Relaxed crystal structures

ZrRu2O6 (P63/mcm), relaxed in r2SCAN:
{"group": "P6_3/mcm", "cell": {"a": 4.899, "c": 9.884}, "sites": [["Zr", "2a", 0, 0, 0.25], ["Ru", "4d", "1/3", "2/3", 0], ["O", "12k", 0.3338, 0, 0.1152]]}

ZrRu2O6 (P-31m), relaxed in r2SCAN:
{"group": "P-31m", "cell": {"a": 4.985, "c": 4.75}, "sites": [["Zr", "1a", 0, 0, 0], ["Ru", "2d", "1/3", "2/3", 0.5], ["O", "6k", 0.3387, 0, 0.2637]]}

ZrRu2O6 (P42/mnm), relaxed in r2SCAN:
{"group": "P4_2/mnm", "cell": {"a": 4.692, "c": 9.298}, "sites": [["Zr", "2a", 0, 0, 0], ["Ru", "4e", 0, 0, 0.3312], ["O", "4f", 0.3148, 0.3148, 0], ["O", "8j", 0.2941, 0.2941, 0.3302]]}

ZrRu2O6 (Pbcn), relaxed in r2SCAN:
{"group": "Pbcn", "cell": {"a": 13.762, "b": 5.577, "c": 5.191}, "sites": [["Zr", "4c", 0, 0.1837, 0.25], ["Ru", "8d", 0.1727, 0.3503, 0.7861], ["O", "8d", 0.0935, 0.4024, 0.4684], ["O", "8d", 0.0812, 0.1058, 0.9224], ["O", "8d", 0.2563, 0.118, 0.6227]]}

ZrRu2O6 (Pnnm), relaxed in r2SCAN:
{"group": "Pnnm", "cell": {"a": 13.887, "b": 4.631, "c": 3.18}, "sites": [["Zr", "2a", 0, 0, 0], ["Ru", "4g", 0.3275, 0.0022, 0], ["O", "4g", 0.1089, 0.3184, 0], ["O", "4g", 0.2328, 0.6955, 0], ["O", "4g", 0.4306, 0.2992, 0]]}

ZrRu2O6 (P21/c), relaxed in r2SCAN:
{"group": "P2_1/c", "cell": {"a": 9.207, "b": 4.704, "c": 5.596, "beta": 122.89}, "sites": [["Zr", "2a", 0, 0, 0], ["Ru", "4e", 0.3458, -0.0061, 0.0043], ["O", "4e", 0.1106, 0.321, 0.2971], ["O", "4e", 0.4325, 0.2908, 0.2958], ["O", "4e", 0.7551, 0.2929, 0.3022]]}

ZrRu2O6 (P21/c), relaxed in r2SCAN:
{"group": "P2_1/c", "cell": {"a": 30.615, "b": 4.836, "c": 5.366, "beta": 97.05}, "sites": [["Zr", "4e", 0.0464, 0.0334, 0.199], ["Zr", "4e", 0.1261, 0.9721, 0.7716], ["Ru", "4e", 0.2161, 0.0088, 0.1648], ["Ru", "4e", 0.2955, -0.0052, 0.5089], ["Ru", "4e", 0.3775, -0.0015, 0.9012], ["Ru", "4e", 0.4592, 0.0002, 0.301], ["O", "4e", 0.0082, 0.281, 0.3842], ["O", "4e", 0.0782, 0.7436, 0.4471], ["O", "4e", 0.0936, 0.2418, 0.5099], ["O", "4e", 0.1582, 0.6695, 0.6228], ["O", "4e", 0.1878, 0.301, 0.355], ["O", "4e", 0.2381, 0.7039, 0.9737], ["O", "4e", 0.2724, 0.2958, 0.6984], ["O", "4e", 0.3194, 0.6913, 0.3254], ["O", "4e", 0.3534, 0.3147, 0.0772], ["O", "4e", 0.4009, 0.688, 0.7244], ["O", "4e", 0.4355, 0.3118, 0.4779], ["O", "4e", 0.4826, 0.6885, 0.1239]]}

ZrRu2O6 (Pmn21), relaxed in r2SCAN:
{"group": "Pmn2_1", "cell": {"a": 3.164, "b": 41.503, "c": 4.626}, "sites": [["Zr", "2a", 0, 0.0924, 0.0022], ["Zr", "2a", 0, 0.9692, 0.0023], ["Zr", "2a", 0, 0.846, -0.0001], ["Ru", "2a", 0, 0.2121, 0.0006], ["Ru", "2a", 0, 0.3167, -0.0035], ["Ru", "2a", 0, 0.4214, -0.0033], ["Ru", "2a", 0, 0.5262, -0.0036], ["Ru", "2a", 0, 0.631, -0.0033], ["Ru", "2a", 0, 0.7357, -0.0042], ["O", "2a", 0, 0.1312, 0.2958], ["O", "2a", 0, 0.0531, 0.7154], ["O", "2a", 0, 0.0085, 0.2903], ["O", "2a", 0, 0.93, 0.7151], ["O", "2a", 0, 0.8851, 0.2927], ["O", "2a", 0, 0.8096, 0.684], ["O", "2a", 0, 0.2434, 0.3046], ["O", "2a", 0, 0.1772, 0.707], ["O", "2a", 0, 0.348, 0.3083], ["O", "2a", 0, 0.2852, 0.6847], ["O", "2a", 0, 0.4527, 0.3086], ["O", "2a", 0, 0.3902, 0.685], ["O", "2a", 0, 0.5574, 0.3088], ["O", "2a", 0, 0.4949, 0.6843], ["O", "2a", 0, 0.6623, 0.3081], ["O", "2a", 0, 0.5997, 0.685], ["O", "2a", 0, 0.7676, 0.3049], ["O", "2a", 0, 0.7043, 0.6851]]}

ZrRu2O6 (Pmn21), relaxed in r2SCAN:
{"group": "Pmn2_1", "cell": {"a": 3.165, "b": 27.681, "c": 4.627}, "sites": [["Zr", "2a", 0, 0.0461, -0.002], ["Zr", "2a", 0, 0.8615, 0], ["Ru", "2a", 0, 0.2256, 0.9994], ["Ru", "2a", 0, 0.3822, 0.0036], ["Ru", "2a", 0, 0.5393, 0.0034], ["Ru", "2a", 0, 0.6963, 0.0042], ["O", "2a", 0, 0.1043, 0.7038], ["O", "2a", 0, 0.1733, 0.2932], ["O", "2a", 0, 0.2725, 0.6953], ["O", "2a", 0, 0.3352, 0.3155], ["O", "2a", 0, 0.4291, 0.6915], ["O", "2a", 0, 0.4924, 0.3149], ["O", "2a", 0, 0.5862, 0.6918], ["O", "2a", 0, 0.6492, 0.3151], ["O", "2a", 0, 0.744, 0.695], ["O", "2a", 0, 0.807, 0.3163], ["O", "2a", 0, 0.92, 0.7068], ["O", "2a", 0, 0.9875, 0.2852]]}
